Relaxed structures from a DFT study of these cases:
- an O vacancy with added S near the interface of amorphous SiO2 on amorphous InGaZnO4 (model 2)
- an O vacancy near the interface of amorphous SiO2 on amorphous InGaZnO4 (model 2)

They can include metastable forms and reference structures, such as a clean host or a free molecule. Learned potentials proposed many of the starting structures, and made any amorphous part.

A periodic cell (Ga20In20O149SSi35Zn20, charge +1, net moment 1 μB), relaxed in HSE06:
245
Lattice="11 0 0 0 11 0 0 0 26.7144" pbc="T T T"
In 8.339 5.68 0.039
O 6.939 1.403 0.136
In 10.982 9.04 0.062
O 3.531 9.061 0.122
Zn 8.996 1.146 0.195
O 7.215 3.894 0.534
Zn 10.702 3.504 0.607
O 6.727 6.864 0.727
Zn 5.853 0.084 0.902
O 6.798 9.428 0.903
O 9.729 10.553 0.979
Ga 2.536 10.526 1.083
Zn 2.675 7.575 1.209
O 9.774 7.861 1.342
Zn 2.331 2.579 1.699
O 3.97 6.265 1.696
O 4.214 0.036 1.785
O 9.496 2.394 1.753
O 1.453 9.179 1.794
O 0.976 4.083 2.019
O 1.613 0.864 2.128
O 9.051 5.328 2.051
Zn 10.722 6.525 2.297
In 8.499 9.237 2.253
Zn 10.542 0.751 2.411
In 7.896 3.43 2.587
In 5.738 6.658 2.57
O 1.49 6.833 2.938
O 3.479 3.344 2.983
In 2.852 5.272 3.176
O 6.594 2.042 3.4
O 7.457 7.652 3.445
Ga 4.539 10.282 3.461
O 8.911 10.82 3.534
O 6.76 5.083 3.637
Ga 1.607 8.594 3.611
O 3.505 8.78 3.714
In 0.08 3.622 3.817
Ga 8.492 5.999 3.781
O 6.331 10.204 3.764
Zn 4.79 2.415 4.003
Zn 1.895 0.799 4.185
O 0.165 1.652 4.24
Ga 7.345 0.67 4.404
O 9.154 4.055 4.375
O 4.442 6.276 4.397
O 10.063 6.714 4.399
O 3.822 0.642 4.487
O 0.895 10.012 4.595
Zn 10.074 0.125 5.125
O 1.536 4.652 5.096
Zn 6.857 8.699 5.1
Ga 5.734 5.168 5.309
Ga 3.695 7.739 5.415
O 1.758 7.799 5.535
O 8.592 1.34 5.649
O 4.569 3.675 5.598
O 4.996 9.031 5.961
Ga 2.771 3.644 6.146
In 0.244 6.348 6.071
O 6.62 6.738 6.147
O 8.262 9.566 6.127
O 6.134 0.951 6.234
O 2.394 1.832 6.365
In 8.997 3.238 6.377
O 7.046 4.242 6.396
Ga 1.071 9.492 6.443
In 4.258 0.091 6.501
O 10.972 10.983 6.9
O 3.914 6.703 6.985
O 9.549 5.314 7.077
Zn 6.124 2.686 7.17
Zn 7.821 0.378 7.276
Ga 7.751 5.814 7.294
O 2.66 9.908 7.265
Ga 0.86 1.492 7.397
O 10.834 3.007 7.385
Zn 5.504 7.763 7.469
O 10.848 8.355 7.461
Ga 9.026 8.84 7.584
O 2.791 4.144 7.911
O 8.015 2.271 8.148
O 1.015 6.121 8.155
Ga 2.902 5.994 8.306
O 8.216 7.383 8.368
O 4.401 0.608 8.598
Zn 10.908 4.541 8.562
Zn 3.261 2.448 8.82
O 8.337 10.113 8.8
O 5.338 3.059 8.902
O 7.198 5.232 9.046
O 1.578 1.431 9.096
O 5.386 8.716 9.066
Ga 0.613 7.833 9.222
In 3.529 9.722 9.152
O 2.52 7.772 9.541
Ga 5.572 4.692 9.639
O 4.2 5.893 9.672
Ga 8.595 2.715 9.812
Ga 8.693 6.183 9.831
Zn 9.789 10.585 10.021
O 9.496 4.399 10.134
O 0.426 9.554 10.101
O 9.92 1.51 10.251
O 10.306 7.063 10.259
In 6.998 8.968 10.286
In 5.33 1.399 10.358
Ga 0.663 1.975 10.561
O 3.641 2.517 10.812
O 1.055 3.771 10.941
Ga 3.704 7.143 11.065
O 3.441 10.473 11.07
O 7.364 2.231 11.156
O 7.844 7.112 11.206
O 6.093 10.688 11.26
O 8.687 9.711 11.529
Ga 2.758 3.782 11.7
In 1.538 10.079 11.755
Zn 10.598 4.69 11.917
O 5.293 7.941 11.864
S 5.531 4.589 11.956
O 0.944 1.087 12.141
O 3.351 5.551 12.154
In 9.648 7.946 12.223
O 2.67 8.144 12.3
In 7.633 0.362 12.431
In 4.358 9.654 12.773
Zn 7.175 3.265 12.921
O 10.767 6.315 12.865
In 6.685 6.591 12.881
Zn 1.367 7.156 13.333
O 0.315 9.038 13.356
O 6.264 1.737 13.538
O 2.567 3.494 13.489
O 8.149 4.784 13.587
O 10.358 3.464 13.652
O 8.993 0.668 13.845
O 2.471 10.429 13.798
In 0.962 2.12 13.915
O 8.176 7.674 13.88
O 5.578 10.42 14.22
In 3.512 5.118 14.312
O 5.279 6.336 14.496
Si 1.161 9.858 14.518
Si 9.23 4.116 14.64
Si 5.653 0.923 14.807
O 0.2 0.085 14.989
O 2.224 6.557 15.093
Si 9.559 10.996 15.163
O 4.221 1.543 15.259
O 8.28 3.038 15.416
Si 8.203 8.143 15.434
O 9.019 9.517 15.444
O 1.695 2.433 15.74
O 9.914 4.979 15.833
Si 5.324 7.295 15.832
O 4.053 8.293 15.774
O 1.454 8.934 15.798
O 6.648 8.177 15.91
O 6.657 1.088 16.081
Si 2.542 7.795 16.126
Si 3.213 2.409 16.16
O 3.909 3.997 16.169
O 9.264 0.855 16.483
Si 8.014 1.865 16.506
O 8.922 7.209 16.507
O 5.12 6.228 17.026
Si 9.431 5.827 17.138
Si 4.673 4.742 17.464
O 3.208 1.96 17.693
O 2.499 7.476 17.683
O 5.941 3.879 17.864
O 8.244 5.076 17.93
O 8.005 2.438 18.005
O 10.579 6.167 18.212
O 0.785 0.778 18.418
Si 7.416 3.834 18.537
O 3.647 4.817 18.674
Si 2.052 1.764 18.804
Si 2.575 7.901 19.247
O 1.428 3.176 19.277
O 9.902 9.768 19.255
O 2.995 9.438 19.465
Si 10.881 0.049 19.568
Si 10.869 6.538 19.771
O 1.144 7.514 19.855
O 2.928 1.062 19.972
O 3.667 7.03 20.031
O 7.379 3.851 20.138
Si 3.807 5.439 20.172
O 9.939 1.131 20.339
O 0.135 5.127 20.535
O 9.697 7.427 20.458
Si 2.577 10.593 20.534
Si 9.309 8.994 20.6
O 0.981 10.514 20.639
Si 1.276 3.978 20.675
O 5.271 5.223 20.726
O 7.717 9.059 20.944
O 2.664 4.733 21.05
Si 6.505 4.439 21.374
Si 9.403 0.594 21.781
O 1.006 2.85 21.793
O 9.834 9.986 21.826
O 7.785 0.539 21.883
O 3.211 10.453 21.979
O 7.358 5.479 22.223
Si 7.263 10.013 22.207
O 5.885 3.244 22.256
O 5.674 9.878 22.296
O 10.039 1.523 22.929
Si 4.426 10.599 23.006
Si 0.46 2.263 23.183
O 4.876 1.101 23.363
O 9.613 4.983 23.399
O 8.82 7.397 23.364
Si 8.258 5.878 23.499
Si 5.306 2.623 23.607
O 7.857 9.725 23.696
O 1.375 1.217 24.028
O 3.951 3.356 24.169
O 0.463 3.48 24.226
O 0.928 6.004 24.282
Si 8.876 8.656 24.377
O 3.936 9.907 24.366
Si 10.768 4.893 24.494
O 6.447 2.801 24.753
O 3.205 7.356 24.787
O 10.306 9.162 24.845
O 7.522 5.62 24.881
Si 2.052 6.38 25.38
Si 4.01 8.648 25.358
O 5.582 8.28 25.459
Si 1.197 1.276 25.649
Si 3.455 3.527 25.693
O 8.168 8.161 25.78
O 2.765 4.969 25.893
O 10.209 4.904 26.038
O 10.778 1.832 26.187
O 2.362 2.382 26.242
O 1.532 10.821 26.254
Si 6.336 2.864 26.369
Si 6.751 8.208 26.535
O 1.307 7.146 26.589
O 4.738 3.164 26.657

A periodic cell (Ga20In20O150Si35Zn20), relaxed in r2SCAN:
245
Lattice="11 0 0 0 11 0 0 0 26.7144" pbc="T T T"
In 10.989 8.997 0.041
O 3.453 9.094 0.004
Zn 9.019 1.119 0.221
O 6.995 1.491 0.156
In 8.415 5.878 0.167
Zn 10.678 3.501 0.618
O 7.205 4.01 0.585
O 6.648 6.989 0.723
O 6.738 9.545 0.933
Ga 2.52 10.506 1.048
O 9.731 10.488 0.99
Zn 5.905 0.281 1.081
Zn 2.679 7.569 1.175
O 9.688 7.717 1.221
Zn 2.317 2.523 1.711
O 3.92 6.249 1.7
O 9.506 2.369 1.798
O 1.469 9.127 1.782
O 4.197 10.993 1.78
O 0.974 4.021 2.029
O 1.578 0.815 2.116
O 9.046 5.291 2.128
In 8.447 9.155 2.23
Zn 10.504 0.672 2.442
Zn 10.657 6.508 2.376
In 7.835 3.386 2.582
In 5.687 6.645 2.591
O 3.548 3.318 2.883
O 1.435 6.782 2.937
In 2.792 5.203 3.175
O 6.517 1.89 3.267
Ga 4.487 10.215 3.449
O 7.432 7.6 3.462
O 8.841 10.753 3.509
O 6.687 5.024 3.65
Ga 1.617 8.514 3.62
In 10.991 3.511 3.789
O 3.504 8.703 3.777
Ga 8.432 5.924 3.857
O 6.256 10.104 3.859
Zn 4.746 2.342 3.988
Zn 1.831 0.69 4.173
O 0.104 1.534 4.262
Ga 7.274 0.598 4.395
O 9.069 3.988 4.396
O 10.004 6.698 4.424
O 3.754 0.587 4.455
O 4.368 6.212 4.451
O 0.833 9.905 4.571
O 1.502 4.533 5.059
Zn 9.956 10.996 5.133
Zn 6.805 8.608 5.172
Ga 5.66 5.099 5.334
Ga 3.666 7.638 5.538
O 8.504 1.27 5.635
O 4.516 3.567 5.585
O 1.743 7.696 5.573
Ga 2.717 3.538 6.143
In 0.198 6.203 6.06
O 6.582 6.713 6.141
O 4.95 8.929 6.146
O 8.229 9.532 6.14
O 6.037 0.941 6.243
O 2.383 1.706 6.408
In 8.93 3.154 6.411
O 6.96 4.196 6.43
Ga 0.986 9.366 6.425
In 4.179 0.046 6.488
O 10.862 10.85 6.872
O 9.476 5.189 7.074
O 3.927 6.528 7.122
Zn 6.021 2.667 7.225
O 2.566 9.86 7.226
Zn 7.693 0.321 7.289
Ga 7.704 5.769 7.293
Ga 0.791 1.334 7.361
O 10.806 2.871 7.355
O 10.794 8.291 7.525
Zn 5.492 7.631 7.613
Ga 8.973 8.822 7.628
O 2.767 3.991 7.92
O 0.956 5.989 8.066
O 7.897 2.187 8.159
Ga 2.801 5.842 8.38
O 8.238 7.309 8.362
Zn 10.902 4.382 8.595
O 4.386 0.47 8.678
Zn 3.177 2.233 8.753
O 8.16 10.05 8.839
O 5.274 3.067 8.99
O 1.519 1.102 9.066
O 6.948 5.38 9.053
In 3.412 9.632 9.099
Ga 0.526 7.669 9.213
O 5.12 8.291 9.383
O 2.416 7.613 9.5
Ga 8.504 2.631 9.829
Ga 5.484 4.684 9.805
Ga 8.601 6.088 9.835
O 9.299 4.312 10.062
O 3.769 5.461 10.093
Zn 9.6 10.553 10.085
O 9.874 1.449 10.199
O 10.372 6.684 10.247
O 0.989 3.827 10.307
In 5.308 1.458 10.4
Ga 0.62 1.99 10.392
O 0.081 9.261 10.414
In 6.835 8.934 10.458
O 3.414 2.336 10.776
Ga 3.754 7.478 11.039
Ga 2.86 4.037 11.129
O 7.267 2.197 11.195
O 7.887 7.093 11.225
O 3.273 9.477 11.211
O 5.847 10.726 11.441
Zn 10.93 5.063 11.519
O 8.505 9.763 11.605
In 1.416 10.24 11.733
O 5.837 4.822 11.755
O 0.996 1.257 12.055
O 5.443 8 12.07
In 9.711 8.053 12.128
O 4.624 4.229 12.41
In 7.516 0.385 12.621
O 1.887 4.472 12.625
O 2.998 6.968 12.637
Zn 7.047 3.434 12.774
O 10.621 6.355 12.884
In 6.843 6.59 12.99
In 4.556 9.728 12.983
O 0.571 9.003 13.355
In 1.07 2.681 13.545
Zn 1.26 6.993 13.482
O 8.034 4.869 13.618
O 6.339 1.959 13.737
O 10.258 3.524 13.749
O 9.144 0.71 13.762
O 2.68 10.414 13.757
In 3.499 5.292 13.942
O 8.348 7.795 13.92
O 5.967 10.555 14.288
O 5.418 6.266 14.52
Si 1.361 9.877 14.53
O 2.732 3.185 14.625
Si 9.175 4.271 14.666
O 0.391 0.105 14.947
Si 5.903 1.029 14.994
Si 9.745 0.132 15.112
O 2.231 6.452 15.252
Si 8.309 8.303 15.459
O 9.095 9.706 15.522
O 4.435 1.382 15.582
O 8.256 3.276 15.576
O 4.148 8.213 15.729
O 9.901 5.206 15.802
Si 5.467 7.268 15.818
O 6.721 8.261 15.845
O 1.631 8.958 15.82
Si 3.513 2.651 15.92
O 4.393 4.002 16.225
Si 2.641 7.739 16.16
O 6.917 1.154 16.255
O 9.543 1.117 16.375
Si 8.241 2.029 16.595
O 8.969 7.411 16.629
O 2.468 2.266 17.065
O 5.402 6.297 17.112
Si 9.522 6.004 17.17
Si 4.958 4.798 17.523
O 2.65 7.527 17.745
O 8.303 2.548 18.125
O 6.172 3.952 18.105
O 8.445 5.205 18.081
O 10.744 6.316 18.19
O 0.586 0.859 18.271
Si 1.848 1.877 18.489
O 3.787 4.843 18.62
Si 7.674 3.923 18.69
O 1.339 3.222 19.22
Si 2.701 7.939 19.307
O 9.935 9.8 19.262
O 2.98 1.112 19.378
Si 10.862 0.126 19.525
O 3.156 9.468 19.537
Si 10.98 6.626 19.775
O 1.247 7.615 19.914
Si 3.897 5.41 20.142
O 3.749 7.011 20.094
O 9.931 1.188 20.331
O 7.62 3.918 20.304
Si 2.692 10.811 20.317
O 0.214 5.204 20.536
O 9.78 7.471 20.48
O 1.096 10.716 20.511
Si 1.301 3.997 20.64
Si 9.364 9.03 20.616
O 5.354 5.15 20.709
O 2.738 4.67 20.98
O 7.768 9.076 20.952
Si 6.574 4.423 21.445
O 3.374 0.01 21.753
O 7.79 0.569 21.837
Si 9.411 0.639 21.771
O 1.026 2.87 21.768
O 9.908 10.046 21.817
O 5.657 9.915 22.213
Si 7.252 10.051 22.172
O 5.93 3.179 22.259
O 7.258 5.504 22.394
O 10.028 1.578 22.921
Si 4.436 10.7 22.922
Si 0.467 2.293 23.163
O 9.577 5.016 23.446
O 8.782 7.447 23.399
O 5.04 1.056 23.564
Si 8.236 5.928 23.602
Si 5.38 2.627 23.659
O 7.847 9.797 23.664
O 1.366 1.229 24.009
O 3.76 9.829 24.099
O 3.982 3.329 24.169
O 0.462 3.503 24.215
O 0.922 6.012 24.264
Si 8.839 8.73 24.387
Si 10.757 4.908 24.519
O 6.52 2.935 24.779
O 3.236 7.314 24.751
O 10.292 9.204 24.829
O 7.564 5.726 25.024
Si 3.954 8.694 25.24
Si 2.064 6.364 25.355
O 5.554 8.461 25.394
Si 1.175 1.274 25.635
Si 3.463 3.504 25.695
O 8.106 8.325 25.799
O 2.756 4.945 25.874
O 10.229 4.92 26.072
O 10.754 1.836 26.177
O 2.366 2.354 26.23
O 1.485 10.811 26.234
Si 6.379 2.96 26.397
Si 6.671 8.343 26.535
O 1.316 7.146 26.556
O 4.755 3.166 26.658
